Relaxed structures from a DFT study of aniline adsorbed on fluorinated α-Al2O3(0001), with 15.3 bridging F per nm²

They can include metastable forms and reference structures, such as a clean host or a free molecule. Learned potentials proposed many of the starting structures, and made any amorphous part.

A slab (Al42C6F42H7NO42), relaxed in r2SCAN+rVV10 with the first 28 atoms held:
140
Lattice="12.5758 0 0 -6.2879 10.891 0 0 0 27" pbc="T T F"
F 10.91 0.639 5
F 1.387 1.123 5.001
F 3.873 1.349 5.001
F 6.419 2.195 5.001
F 9.472 2.679 5
F -0.618 2.905 5
F 1.928 3.751 5
F 4.981 4.235 5
F 7.466 4.461 5
F -2.563 5.307 5
F 0.489 5.791 5
F 2.975 6.017 5
F 5.521 6.863 5
F -4.002 7.347 5
F -1.516 7.573 5
F 1.03 8.419 5.001
F 4.082 8.903 5
F 6.568 9.129 5
F -3.462 9.975 5
F -0.409 10.459 5
F 2.077 10.684 5
Al 5.391 1.038 5.824
Al 0.899 2.593 5.824
Al 8.984 4.149 5.824
Al 4.492 5.705 5.824
Al 0.001 7.261 5.824
Al -4.49 8.817 5.824
Al 3.594 10.373 5.824
Al 2.696 0.518 6.153
Al 10.78 2.075 6.152
Al 6.289 3.632 6.153
Al 1.797 5.186 6.152
Al -2.695 6.742 6.153
Al 5.391 8.298 6.152
Al 0.899 9.854 6.153
O 4.281 0.076 7.067
O 6.778 0.556 7.066
O 9.604 0.924 7.066
O -0.212 1.632 7.066
O 2.286 2.112 7.066
O 5.114 2.48 7.066
O 7.873 3.188 7.066
O 10.371 3.666 7.065
O 0.622 4.035 7.065
O 3.381 4.744 7.065
O 5.88 5.224 7.067
O 8.706 5.591 7.067
O -1.109 6.3 7.064
O 1.389 6.779 7.066
O 4.215 7.148 7.066
O 6.974 7.856 7.067
O -3.103 8.335 7.066
O -0.275 8.704 7.066
O 2.483 9.412 7.066
O 4.981 9.892 7.066
O -4.767 10.26 7.065
Al 0.002 0 7.878
Al 8.084 1.556 7.88
Al 3.594 3.112 7.879
Al -0.899 4.668 7.878
Al 7.187 6.224 7.891
Al 2.696 7.78 7.879
Al -1.796 9.334 7.885
Al 5.389 1.035 8.426
Al 0.899 2.594 8.425
Al 8.982 4.151 8.425
Al 4.494 5.705 8.425
Al 0.002 7.261 8.425
Al -4.49 8.815 8.426
Al 3.593 10.373 8.425
O 8.361 0.112 9.244
O 11.187 0.484 9.242
O 1.112 0.963 9.241
O 3.868 1.668 9.24
O 6.696 2.037 9.242
O 9.196 2.518 9.243
O -0.62 3.224 9.243
O 2.205 3.594 9.242
O 4.703 4.07 9.239
O 7.462 4.779 9.244
O -2.28 5.148 9.235
O 0.218 5.628 9.24
O 2.973 6.336 9.243
O 5.798 6.704 9.245
O 8.295 7.181 9.24
O -1.516 7.893 9.238
O 1.309 8.261 9.242
O 3.808 8.741 9.242
O 6.563 9.452 9.238
O -3.185 9.818 9.241
O -0.685 10.296 9.245
Al 2.695 0.517 10.161
Al 10.779 2.076 10.162
Al 6.287 3.63 10.157
Al 1.798 5.187 10.161
Al -2.692 6.741 10.155
Al 5.392 8.299 10.155
Al 0.896 9.853 10.163
Al 0 0.002 10.472
Al 8.084 1.556 10.474
Al 3.593 3.11 10.472
Al -0.895 4.67 10.472
Al 7.19 6.222 10.501
Al 2.696 7.78 10.474
Al -1.8 9.332 10.487
F 7.058 0.401 11.315
F 9.598 1.247 11.314
F -0.487 1.468 11.313
F 2.564 1.958 11.312
F 5.106 2.794 11.309
F 7.595 3.022 11.314
F -1.924 3.516 11.312
F 0.618 4.356 11.312
F 3.109 4.578 11.312
F 6.141 5.062 11.302
F 8.72 5.882 11.287
F -1.375 6.139 11.303
F 1.671 6.624 11.314
F 4.211 7.47 11.315
F 6.703 7.71 11.297
F -2.841 8.173 11.286
F -0.28 9.019 11.312
F 2.209 9.246 11.313
F 5.259 9.739 11.311
F -4.776 10.582 11.31
F -2.281 10.81 11.307
N 7.308 6.348 13.884
H 7.065 8.988 13.951
H 6.389 6.678 14.136
C 8.34 7.262 14.081
C -4.491 8.637 14.065
H -3.665 10.605 14.144
H 7.485 5.419 14.233
H -2.705 5.758 14.212
C -2.915 6.823 14.212
C -3.447 9.544 14.169
C -1.878 7.738 14.313
C -2.133 9.105 14.29
H -0.86 7.377 14.402
H -1.32 9.818 14.365

A slab (Al42C6F42H7NO42), relaxed in r2SCAN+rVV10 with the first 28 atoms held:
140
Lattice="12.5758 0 0 -6.2879 10.891 0 0 0 27" pbc="T T F"
F 10.91 0.639 5
F 1.387 1.123 5.001
F 3.873 1.349 5.001
F 6.419 2.195 5.001
F 9.472 2.679 5
F -0.618 2.905 5
F 1.928 3.751 5
F 4.981 4.235 5
F 7.466 4.461 5
F -2.563 5.307 5
F 0.489 5.791 5
F 2.975 6.017 5
F 5.521 6.863 5
F -4.002 7.347 5
F -1.516 7.573 5
F 1.03 8.419 5.001
F 4.082 8.903 5
F 6.568 9.129 5
F -3.462 9.975 5
F -0.409 10.459 5
F 2.077 10.684 5
Al 5.391 1.038 5.824
Al 0.899 2.593 5.824
Al 8.984 4.149 5.824
Al 4.492 5.705 5.824
Al 0.001 7.261 5.824
Al -4.49 8.817 5.824
Al 3.594 10.373 5.824
Al 2.696 0.518 6.153
Al 10.78 2.075 6.152
Al 6.289 3.631 6.152
Al 1.797 5.186 6.152
Al -2.694 6.743 6.153
Al 5.391 8.298 6.152
Al 0.898 9.854 6.153
O 4.28 0.076 7.067
O 6.779 0.556 7.065
O 9.605 0.924 7.066
O -0.213 1.632 7.066
O 2.286 2.113 7.066
O 5.114 2.481 7.065
O 7.873 3.188 7.066
O 10.371 3.668 7.066
O 0.622 4.036 7.066
O 3.382 4.744 7.066
O 5.88 5.224 7.066
O 8.707 5.591 7.066
O -1.11 6.299 7.066
O 1.389 6.779 7.066
O 4.215 7.147 7.066
O 6.974 7.855 7.066
O -3.103 8.335 7.066
O -0.277 8.703 7.067
O 2.484 9.412 7.066
O 4.982 9.892 7.066
O -4.768 10.259 7.065
Al 0.002 0 7.88
Al 8.085 1.555 7.88
Al 3.594 3.111 7.88
Al -0.898 4.668 7.88
Al 7.187 6.224 7.88
Al 2.695 7.779 7.88
Al -1.797 9.335 7.888
Al 5.389 1.035 8.426
Al 0.899 2.594 8.425
Al 8.984 4.149 8.426
Al 4.492 5.705 8.425
Al -0.001 7.263 8.426
Al -4.49 8.816 8.425
Al 3.595 10.372 8.425
O 8.363 0.113 9.241
O 11.188 0.482 9.243
O 1.11 0.96 9.238
O 3.868 1.672 9.237
O 6.697 2.038 9.242
O 9.197 2.518 9.244
O -0.621 3.224 9.243
O 2.205 3.597 9.241
O 4.705 4.074 9.243
O 7.463 4.779 9.243
O -2.286 5.15 9.243
O 0.214 5.629 9.243
O 2.973 6.335 9.243
O 5.799 6.704 9.243
O 8.297 7.183 9.241
O -1.52 7.892 9.243
O 1.31 8.26 9.24
O 3.809 8.74 9.242
O 6.564 9.446 9.241
O -3.185 9.815 9.239
O -0.683 10.295 9.24
Al 2.694 0.516 10.16
Al 10.78 2.074 10.164
Al 6.289 3.629 10.159
Al 1.797 5.187 10.16
Al -2.694 6.745 10.163
Al 5.391 8.297 10.163
Al 0.899 9.853 10.162
Al 8.085 1.554 10.476
Al 3.592 3.107 10.474
Al -0.899 4.669 10.476
Al 7.188 6.223 10.475
Al 2.697 7.78 10.475
Al -1.796 9.339 10.492
Al -6.287 10.889 10.475
F 7.06 0.398 11.309
F 9.6 1.244 11.313
F -0.483 1.467 11.313
F 2.546 1.962 11.297
F 5.107 2.801 11.311
F 7.596 3.022 11.313
F -1.923 3.512 11.314
F 0.617 4.355 11.314
F 3.106 4.575 11.318
F 6.159 5.067 11.314
F 8.701 5.909 11.311
F -1.384 6.135 11.313
F 1.67 6.622 11.312
F 4.21 7.464 11.312
F 6.701 7.69 11.313
F -2.831 8.179 11.308
F -0.273 9.011 11.302
F 2.213 9.247 11.311
F 5.261 9.735 11.312
F -4.773 10.573 11.305
F -2.276 10.825 11.283
H 4.35 3.426 13.833
H 2.703 3.086 13.879
C 5.232 1.005 14.132
H 6.04 1.727 14.08
H 0.253 10.208 14.136
C 2.876 0.516 14.227
H 1.845 0.855 14.248
C 3.908 1.459 14.161
N 3.627 2.816 14.176
H -1.585 8.542 14.246
C -1.807 9.602 14.223
C -0.779 10.539 14.165
H -3.939 9.337 14.295
C -3.124 10.051 14.255

A slab (Al42C6F42H7NO42), relaxed in r2SCAN+rVV10 with the first 28 atoms held:
140
Lattice="12.5758 0 0 -6.2879 10.891 0 0 0 27" pbc="T T F"
F 10.91 0.639 5
F 1.387 1.123 5.001
F 3.873 1.349 5.001
F 6.419 2.195 5.001
F 9.472 2.679 5
F -0.618 2.905 5
F 1.928 3.751 5
F 4.981 4.235 5
F 7.466 4.461 5
F -2.563 5.307 5
F 0.489 5.791 5
F 2.975 6.017 5
F 5.521 6.863 5
F -4.002 7.347 5
F -1.516 7.573 5
F 1.03 8.419 5.001
F 4.082 8.903 5
F 6.568 9.129 5
F -3.462 9.975 5
F -0.409 10.459 5
F 2.077 10.684 5
Al 5.391 1.038 5.824
Al 0.899 2.593 5.824
Al 8.984 4.149 5.824
Al 4.492 5.705 5.824
Al 0.001 7.261 5.824
Al -4.49 8.817 5.824
Al 3.594 10.373 5.824
Al 2.696 0.518 6.153
Al 10.78 2.075 6.152
Al 6.289 3.631 6.152
Al 1.797 5.187 6.152
Al -2.693 6.742 6.152
Al 5.39 8.298 6.152
Al 0.899 9.854 6.153
O 4.28 0.076 7.066
O 6.778 0.557 7.066
O 9.605 0.925 7.066
O -0.212 1.631 7.066
O 2.287 2.111 7.066
O 5.113 2.48 7.066
O 7.873 3.188 7.066
O 10.371 3.668 7.066
O 0.622 4.035 7.065
O 3.382 4.744 7.065
O 5.88 5.224 7.066
O 8.706 5.592 7.066
O -1.111 6.3 7.065
O 1.389 6.78 7.066
O 4.215 7.148 7.066
O 6.975 7.856 7.066
O -3.103 8.336 7.066
O -0.277 8.704 7.065
O 2.484 9.412 7.066
O 4.982 9.891 7.066
O -4.768 10.259 7.067
Al 0 0 7.881
Al 8.086 1.556 7.881
Al 3.593 3.112 7.878
Al -0.897 4.668 7.882
Al 7.187 6.224 7.878
Al 2.695 7.779 7.886
Al -1.795 9.335 7.882
Al 5.39 1.038 8.425
Al 0.898 2.593 8.426
Al 8.984 4.149 8.426
Al 4.491 5.706 8.425
Al 0.001 7.261 8.427
Al -4.489 8.817 8.426
Al 3.593 10.372 8.426
O 8.36 0.116 9.239
O 11.188 0.481 9.243
O 1.112 0.961 9.243
O 3.871 1.668 9.243
O 6.695 2.04 9.243
O 9.196 2.518 9.243
O -0.624 3.222 9.241
O 2.207 3.594 9.239
O 4.707 4.073 9.242
O 7.463 4.78 9.244
O -2.287 5.15 9.243
O 0.211 5.625 9.237
O 2.974 6.336 9.241
O 5.801 6.705 9.241
O 8.299 7.185 9.244
O -1.519 7.892 9.243
O 1.307 8.264 9.239
O 3.807 8.74 9.243
O 6.566 9.447 9.243
O -3.184 9.818 9.244
O -0.685 10.297 9.241
Al 2.696 0.518 10.164
Al 10.78 2.075 10.164
Al 6.288 3.631 10.161
Al 1.795 5.187 10.162
Al -2.691 6.742 10.165
Al 5.388 8.298 10.157
Al 0.899 9.855 10.161
Al 0 0 10.477
Al 8.085 1.557 10.476
Al 3.592 3.112 10.471
Al -0.896 4.667 10.479
Al 7.189 6.224 10.472
Al 2.69 7.779 10.488
Al -1.794 9.335 10.478
F 7.054 0.405 11.311
F 9.598 1.243 11.312
F -0.487 1.466 11.313
F 2.566 1.958 11.313
F 5.104 2.807 11.317
F 7.596 3.025 11.312
F -1.926 3.512 11.312
F 0.621 4.339 11.3
F 3.112 4.58 11.308
F 6.159 5.072 11.316
F 8.7 5.911 11.314
F -1.384 6.134 11.311
F 1.646 6.621 11.284
F 4.215 7.461 11.307
F 6.696 7.687 11.317
F -2.823 8.181 11.313
F -0.279 9.026 11.31
F 2.218 9.264 11.297
F 5.262 9.733 11.313
F -4.773 10.578 11.313
F -2.282 10.804 11.312
H 4.948 6.503 13.704
H 4.425 4.923 13.798
N 4.293 5.865 14.129
C 2.977 6.306 14.147
C 2.682 7.674 14.117
H 3.494 8.392 14.05
H 1.162 9.176 14.136
C 1.919 5.395 14.248
C 1.367 8.112 14.171
H 2.132 4.331 14.277
C 0.608 5.844 14.3
C 0.318 7.204 14.257
H -0.708 7.549 14.291
H -0.196 5.12 14.372

A slab (Al42C6F42H7NO42), relaxed in r2SCAN+rVV10 with the first 28 atoms held:
140
Lattice="12.5758 0 0 -6.2879 10.891 0 0 0 27" pbc="T T F"
F 10.91 0.639 5
F 1.387 1.123 5.001
F 3.873 1.349 5.001
F 6.419 2.195 5.001
F 9.472 2.679 5
F -0.618 2.905 5
F 1.928 3.751 5
F 4.981 4.235 5
F 7.466 4.461 5
F -2.563 5.307 5
F 0.489 5.791 5
F 2.975 6.017 5
F 5.521 6.863 5
F -4.002 7.347 5
F -1.516 7.573 5
F 1.03 8.419 5.001
F 4.082 8.903 5
F 6.568 9.129 5
F -3.462 9.975 5
F -0.409 10.459 5
F 2.077 10.684 5
Al 5.391 1.038 5.824
Al 0.899 2.593 5.824
Al 8.984 4.149 5.824
Al 4.492 5.705 5.824
Al 0.001 7.261 5.824
Al -4.49 8.817 5.824
Al 3.594 10.373 5.824
Al 2.696 0.519 6.153
Al 10.78 2.075 6.153
Al 6.289 3.631 6.153
Al 1.797 5.186 6.152
Al -2.694 6.742 6.153
Al 5.391 8.298 6.152
Al 0.899 9.855 6.153
O 4.28 0.076 7.066
O 6.778 0.556 7.066
O 9.604 0.923 7.066
O -0.211 1.632 7.065
O 2.287 2.112 7.066
O 5.113 2.48 7.066
O 7.872 3.188 7.066
O 10.371 3.668 7.066
O 0.622 4.036 7.066
O 3.382 4.744 7.066
O 5.88 5.224 7.066
O 8.706 5.592 7.065
O -1.109 6.3 7.066
O 1.389 6.779 7.066
O 4.215 7.147 7.066
O 6.974 7.856 7.066
O -3.103 8.336 7.065
O -0.276 8.704 7.066
O 2.483 9.411 7.066
O 4.981 9.891 7.066
O -4.768 10.259 7.066
Al 0 0 7.881
Al 8.086 1.557 7.883
Al 3.594 3.112 7.88
Al -0.897 4.667 7.884
Al 7.188 6.224 7.881
Al 2.696 7.78 7.879
Al -1.796 9.335 7.88
Al 5.391 1.038 8.426
Al 0.898 2.593 8.425
Al 8.984 4.148 8.427
Al 4.493 5.705 8.426
Al 0 7.26 8.425
Al -4.491 8.818 8.425
Al 3.593 10.373 8.426
O 8.36 0.111 9.242
O 11.19 0.482 9.24
O 1.113 0.961 9.241
O 3.87 1.669 9.243
O 6.696 2.038 9.243
O 9.194 2.514 9.239
O -0.619 3.225 9.24
O 2.207 3.594 9.241
O 4.706 4.074 9.244
O 7.463 4.781 9.242
O -2.285 5.152 9.24
O 0.214 5.629 9.243
O 2.972 6.335 9.243
O 5.799 6.706 9.243
O 8.298 7.186 9.24
O -1.52 7.894 9.24
O 1.307 8.26 9.244
O 3.807 8.74 9.242
O 6.565 9.448 9.242
O -3.185 9.818 9.242
O -0.684 10.296 9.243
Al 2.695 0.519 10.163
Al 10.779 2.075 10.166
Al 6.29 3.63 10.165
Al 1.795 5.185 10.156
Al -2.695 6.743 10.159
Al 5.391 8.299 10.163
Al 0.899 9.855 10.163
Al 0 0.002 10.476
Al 8.088 1.556 10.48
Al 3.594 3.112 10.475
Al -0.902 4.665 10.484
Al 7.188 6.223 10.476
Al 2.696 7.779 10.473
Al -1.797 9.337 10.473
F 7.057 0.399 11.312
F 9.602 1.23 11.303
F -0.482 1.47 11.308
F 2.565 1.958 11.312
F 5.106 2.801 11.314
F 7.597 3.023 11.312
F -1.944 3.512 11.288
F 0.62 4.351 11.308
F 3.104 4.579 11.314
F 6.16 5.069 11.313
F 8.704 5.915 11.308
F -1.373 6.151 11.299
F 1.669 6.623 11.316
F 4.209 7.466 11.312
F 6.701 7.691 11.312
F -2.822 8.182 11.313
F -0.284 9.02 11.314
F 2.207 9.243 11.314
F 5.26 9.736 11.312
F -4.773 10.579 11.312
F -2.282 10.804 11.311
H 0.955 5.387 13.845
H -0.181 6.608 13.764
H -2.538 6.229 14.095
C 9.263 4.23 14.225
H 8.23 4.561 14.203
C -0.957 4.774 14.181
C -2.299 5.173 14.163
N 0.061 5.718 14.17
C 10.888 2.473 14.33
C 9.556 2.873 14.311
H 0.371 3.083 14.273
C -0.665 3.407 14.263
H 11.136 1.419 14.391
H 8.761 2.14 14.364
